Relaxed structures: Cs3PS3

One point defect at a time was put into Cs3PS3: Cs interstitial; Li interstitial. The perfect cell has 56 atoms. Its lattice was held, and the atoms relaxed.

Cs3PS3 (R3m), relaxed in r2SCAN+D4:
{"group": "R3m", "cell": {"a": 10.779, "c": 7.02}, "sites": [["Cs", "9b", 0.2005, 0.4011, 0.6682], ["P", "3a", 0, 0, 0.3848], ["S", "9b", 0.2099, 0.1049, 0.5004]]}

A neutral Cs interstitial in Cs3PS3 (R3m), 56-atom cell, spin-polarized, relaxed in HSE06:
{"group": "R3m", "cell": {"a": 22.31, "c": 13.853}, "sites": [["Cs", "3a", 0, 0, 0.0729], ["Cs", "9b", 0.065, 0.13, 0.5031], ["Cs", "9b", 0.086, 0.172, 0.9887], ["Cs", "9b", 0.1934, 0.0967, 0.6755], ["Cs", "9b", 0.2008, 0.1004, 0.1708], ["Cs", "18c", 0.0235, 0.2738, 0.8289], ["Cs", "18c", 0.0384, 0.2583, 0.3296], ["P", "3a", 0, 0, 0.2966], ["P", "3a", 0, 0, 0.8139], ["P", "9b", 0.006, 0.503, 0.3125], ["P", "9b", 0.1752, 0.3505, 0.1412], ["S", "9b", 0.0504, 0.1008, 0.7549], ["S", "9b", 0.0567, 0.1134, 0.2469], ["S", "9b", 0.2143, 0.1071, 0.422], ["S", "9b", 0.2146, 0.4292, 0.5887], ["S", "18c", 0.0307, 0.439, 0.7459], ["S", "18c", 0.0563, 0.4531, 0.2525]]}

A neutral Cs interstitial in Cs3PS3 (R3m), 56-atom cell, spin-polarized, relaxed in PBEsol:
{"group": "R3m", "cell": {"a": 21.406, "c": 13.811}, "sites": [["Cs", "3a", 0, 0, 0.0829], ["Cs", "9b", 0.0647, 0.1295, 0.5025], ["Cs", "9b", 0.0835, 0.167, 0.9834], ["Cs", "9b", 0.1969, 0.0984, 0.6717], ["Cs", "9b", 0.2027, 0.1013, 0.1702], ["Cs", "18c", 0.0268, 0.273, 0.8286], ["Cs", "18c", 0.0391, 0.2623, 0.3309], ["P", "3a", 0, 0, 0.3029], ["P", "3a", 0, 0, 0.8136], ["P", "9b", 0.0043, 0.5022, 0.3121], ["P", "9b", 0.173, 0.346, 0.1423], ["S", "9b", 0.0526, 0.1052, 0.7525], ["S", "9b", 0.0584, 0.1169, 0.2516], ["S", "9b", 0.2148, 0.1074, 0.4198], ["S", "9b", 0.2177, 0.4354, 0.5871], ["S", "18c", 0.0378, 0.4387, 0.7481], ["S", "18c", 0.0573, 0.45, 0.2522]]}

A neutral Cs interstitial in Cs3PS3 (R3m), 56-atom cell, spin-polarized, relaxed in r2SCAN:
{"group": "R3m", "cell": {"a": 21.791, "c": 14.039}, "sites": [["Cs", "3a", 0, 0, 0.0825], ["Cs", "9b", 0.0646, 0.1291, 0.5025], ["Cs", "9b", 0.0835, 0.167, 0.9827], ["Cs", "9b", 0.1974, 0.0987, 0.6723], ["Cs", "9b", 0.2027, 0.1014, 0.1715], ["Cs", "18c", 0.0272, 0.2736, 0.8283], ["Cs", "18c", 0.0394, 0.2623, 0.3307], ["P", "3a", 0, 0, 0.3016], ["P", "3a", 0, 0, 0.8123], ["P", "9b", 0.004, 0.502, 0.3113], ["P", "9b", 0.1731, 0.3462, 0.1412], ["S", "9b", 0.0517, 0.1034, 0.7526], ["S", "9b", 0.0582, 0.1164, 0.2521], ["S", "9b", 0.2162, 0.1081, 0.4211], ["S", "9b", 0.2171, 0.4341, 0.5881], ["S", "18c", 0.0367, 0.4397, 0.7478], ["S", "18c", 0.0559, 0.4507, 0.2524]]}

A neutral Cs interstitial in Cs3PS3 (R3m), 56-atom cell, spin-polarized, relaxed in r2SCAN+D4:
{"group": "R3m", "cell": {"a": 21.559, "c": 14.041}, "sites": [["Cs", "3a", 0, 0, 0.0862], ["Cs", "9b", 0.0645, 0.1289, 0.5024], ["Cs", "9b", 0.0825, 0.165, 0.9808], ["Cs", "9b", 0.1989, 0.0994, 0.6713], ["Cs", "9b", 0.2032, 0.1016, 0.1715], ["Cs", "18c", 0.0288, 0.2737, 0.8282], ["Cs", "18c", 0.0396, 0.2637, 0.3313], ["P", "3a", 0, 0, 0.3036], ["P", "3a", 0, 0, 0.8115], ["P", "9b", 0.003, 0.5015, 0.3108], ["P", "9b", 0.1722, 0.3444, 0.1413], ["S", "9b", 0.0522, 0.1044, 0.7515], ["S", "9b", 0.0587, 0.1173, 0.2542], ["S", "9b", 0.2171, 0.1085, 0.4205], ["S", "9b", 0.2181, 0.4362, 0.5876], ["S", "18c", 0.0391, 0.44, 0.7484], ["S", "18c", 0.0556, 0.4497, 0.2523]]}

A neutral Li interstitial in Cs3PS3 (R3m), 56-atom cell, spin-polarized, relaxed in HSE06:
57
Lattice="11.155 -6.4404 -4.6177 -11.155 -6.4404 -4.6177 0 12.8807 -4.6177" pbc="T T T"
P -0.084 -0.013 -11.168
S 1.638 0.981 -10.435
S -0.055 -1.949 -10.33
S -1.746 0.981 -10.33
Cs 3.261 -1.962 -9.227
Cs -0.1 3.859 -9.227
P -0.061 -6.436 -8.858
Cs -3.357 -1.903 -8.895
P -5.635 3.219 -8.858
P 5.527 3.227 -8.845
S -0.109 -8.401 -8.071
S 1.663 -5.527 -8.054
S 5.508 1.237 -8.139
S -7.361 4.16 -8.071
S 3.795 4.205 -8.139
S -3.986 4.257 -8.054
S -1.721 -5.431 -8.032
S -5.595 1.279 -8.032
S 7.138 4.157 -7.859
Cs 2.277 1.35 -7.062
Cs 3.16 -8.458 -6.962
Cs -5.776 7.02 -6.962
Cs -3.358 -8.265 -6.896
Cs 0.095 -2.63 -6.854
Cs -8.868 1.278 -6.896
Cs 8.882 1.421 -6.869
Cs -2.261 1.451 -6.854
Cs 5.641 7.035 -6.869
P -6.134 -3.506 -6.769
P 5.64 -3.286 -6.613
P -0.057 6.581 -6.613
S -5.832 -5.307 -5.782
S 5.69 -5.234 -5.78
S -7.543 -2.343 -5.782
S 3.93 -2.345 -5.8
S 7.291 -2.251 -5.791
S -0.097 4.63 -5.8
S 1.665 7.494 -5.791
S -1.719 7.598 -5.78
S -3.136 -1.775 -5.58
Cs 5.556 0.545 -4.755
Cs 3.22 4.593 -4.755
Cs -9.128 -5.234 -4.682
Cs -2.507 -4.927 -4.67
Cs -5.552 0.346 -4.67
Cs 2.381 -5.194 -4.608
Cs 8.945 -4.96 -4.55
Cs -3.339 4.712 -4.608
Cs 0.146 10.28 -4.55
Li -1.674 -0.931 -4.242
P 0.448 0.294 -4.202
S 2.145 1.274 -3.531
S 0.371 -1.643 -3.316
S -1.268 1.197 -3.316
Cs 3.545 -1.839 -2.303
Cs 0.149 4.044 -2.303
Cs -3.416 -1.936 -1.921

A neutral Li interstitial in Cs3PS3 (R3m), 56-atom cell, spin-polarized, relaxed in PBEsol:
57
Lattice="10.7029 -6.1793 -4.6036 -10.7029 -6.1793 -4.6036 0 12.3587 -4.6036" pbc="T T T"
P -0.056 0.002 -11.13
S -0.043 -1.951 -10.308
S -1.741 0.99 -10.308
S 1.655 0.99 -10.346
Cs 3.191 -1.873 -9.193
Cs -0.056 3.751 -9.193
Cs -3.262 -1.849 -8.967
P -0.021 -6.18 -8.847
P -5.392 3.124 -8.847
P 5.328 3.111 -8.82
S 5.326 1.129 -8.071
S 3.611 4.099 -8.071
S -0.055 -8.144 -8.038
S -1.691 -5.178 -8.019
S 1.702 -5.243 -8.046
S -5.359 1.176 -8.019
S -7.11 4.077 -8.038
S -3.719 4.147 -8.046
S 6.982 4.065 -7.904
Cs 2.177 1.291 -6.96
Cs 3.133 -8.086 -6.907
Cs -3.231 -7.987 -6.88
Cs 0.096 -2.477 -6.885
Cs -8.562 1.247 -6.88
Cs 8.555 1.297 -6.854
Cs -2.126 1.373 -6.885
Cs -5.466 6.808 -6.907
Cs 5.371 6.811 -6.854
P -5.83 -3.331 -6.713
P 5.402 -3.126 -6.592
P -0.036 6.293 -6.592
S 5.415 -5.081 -5.756
S 3.704 -2.151 -5.768
S 7.087 -2.126 -5.775
S -0.041 4.335 -5.768
S -1.723 7.282 -5.756
S 1.673 7.252 -5.775
S -5.541 -5.155 -5.73
S -7.265 -2.17 -5.73
S -3.184 -1.804 -5.707
Cs 5.384 0.579 -4.666
Cs 3.164 4.424 -4.666
Cs -8.715 -4.997 -4.601
Cs 2.203 -4.947 -4.595
Cs -2.319 -4.809 -4.648
Cs -5.354 0.448 -4.648
Cs -3.212 4.433 -4.595
Cs 8.582 -4.855 -4.529
Cs 0.057 9.911 -4.529
Li -1.738 -0.969 -4.353
P 0.351 0.237 -4.187
S 2.038 1.211 -3.447
S 0.236 -1.733 -3.337
S -1.412 1.123 -3.337
Cs 3.349 -1.801 -2.279
Cs 0.085 3.853 -2.279
Cs -3.291 -1.866 -1.995

A neutral Li interstitial in Cs3PS3 (R3m), 56-atom cell, spin-polarized, relaxed in r2SCAN:
57
Lattice="10.8957 -6.2906 -4.6798 -10.8957 -6.2906 -4.6798 0 12.5813 -4.6798" pbc="T T T"
P -0.064 -0.002 -11.298
S -0.046 -1.954 -10.475
S -1.746 0.989 -10.475
S 1.654 0.99 -10.534
Cs 3.256 -1.915 -9.355
Cs -0.061 3.83 -9.355
Cs -3.327 -1.886 -9.071
P -0.024 -6.293 -8.978
P -5.492 3.178 -8.978
P 5.422 3.166 -8.954
S -0.059 -8.262 -8.182
S 1.703 -5.361 -8.182
S -1.694 -5.289 -8.151
S -5.458 1.23 -8.151
S 5.412 1.179 -8.219
S -7.215 4.132 -8.182
S 3.696 4.15 -8.219
S -3.821 4.208 -8.182
S 7.07 4.117 -8.025
Cs 2.196 1.303 -7.093
Cs 3.193 -8.246 -7.031
Cs -3.296 -8.132 -6.993
Cs 0.114 -2.511 -6.988
Cs -8.721 1.264 -6.993
Cs 8.715 1.325 -6.965
Cs -2.148 1.407 -6.988
Cs -5.575 6.94 -7.031
Cs 5.475 6.937 -6.965
P -5.981 -3.418 -6.833
P 5.499 -3.19 -6.69
P -0.043 6.41 -6.69
S 5.513 -5.146 -5.857
S 3.798 -2.214 -5.875
S 7.183 -2.185 -5.876
S -0.049 4.449 -5.875
S -1.73 7.4 -5.857
S 1.669 7.366 -5.876
S -5.662 -5.224 -5.841
S -7.385 -2.239 -5.841
S -3.158 -1.789 -5.754
Cs 5.482 0.59 -4.768
Cs 3.222 4.505 -4.768
Cs -8.907 -5.108 -4.694
Cs 2.238 -5.049 -4.674
Cs -2.364 -4.879 -4.731
Cs -5.438 0.445 -4.731
Cs -3.284 4.515 -4.674
Cs 8.739 -4.941 -4.596
Cs 0.06 10.091 -4.596
Li -1.729 -0.964 -4.381
P 0.359 0.242 -4.237
S 2.046 1.216 -3.526
S 0.261 -1.722 -3.374
S -1.391 1.14 -3.374
Cs 3.43 -1.845 -2.326
Cs 0.087 3.945 -2.326
Cs -3.349 -1.898 -2.023

A neutral Li interstitial in Cs3PS3 (R3m), 56-atom cell, spin-polarized, relaxed in r2SCAN+D4:
57
Lattice="10.7793 -6.2235 -4.6803 -10.7793 -6.2235 -4.6803 0 12.4469 -4.6803" pbc="T T T"
P -0.059 0.001 -11.296
S -0.043 -1.951 -10.478
S -1.741 0.99 -10.478
S 1.656 0.991 -10.528
Cs 3.244 -1.898 -9.357
Cs -0.052 3.81 -9.357
Cs -3.306 -1.874 -9.089
P -0.015 -6.224 -8.979
P 5.365 3.132 -8.952
P -5.427 3.151 -8.979
S -0.048 -8.19 -8.182
S 1.71 -5.287 -8.187
S -1.685 -5.222 -8.154
S 5.357 1.148 -8.213
S -5.395 1.204 -8.154
S -7.147 4.106 -8.182
S 3.643 4.117 -8.213
S -3.753 4.176 -8.187
S 7.018 4.086 -8.035
Cs 2.157 1.28 -7.081
Cs 3.187 -8.154 -7.029
Cs -3.269 -8.057 -6.996
Cs 0.114 -2.46 -7
Cs -8.642 1.25 -6.996
Cs 8.635 1.292 -6.968
Cs -2.103 1.381 -7
Cs -5.499 6.889 -7.029
Cs 5.407 6.884 -6.968
P -5.91 -3.378 -6.827
P 5.436 -3.15 -6.686
P -0.039 6.335 -6.686
S 5.442 -5.104 -5.854
S 3.741 -2.167 -5.872
S 7.126 -2.153 -5.877
S -0.036 4.375 -5.872
S -1.729 7.317 -5.854
S 1.668 7.3 -5.877
S -5.587 -5.182 -5.834
S -7.311 -2.196 -5.834
S -3.153 -1.786 -5.78
Cs 5.435 0.606 -4.759
Cs 3.212 4.455 -4.759
Cs -8.811 -5.053 -4.687
Cs 2.183 -4.989 -4.677
Cs -2.306 -4.844 -4.728
Cs -5.378 0.477 -4.728
Cs -3.259 4.438 -4.677
Cs 8.65 -4.911 -4.594
Cs 0.042 9.999 -4.594
Li -1.741 -0.97 -4.394
P 0.337 0.229 -4.234
S 2.019 1.2 -3.516
S 0.234 -1.738 -3.378
S -1.418 1.124 -3.378
Cs 3.391 -1.841 -2.326
Cs 0.071 3.909 -2.326
Cs -3.326 -1.886 -2.038
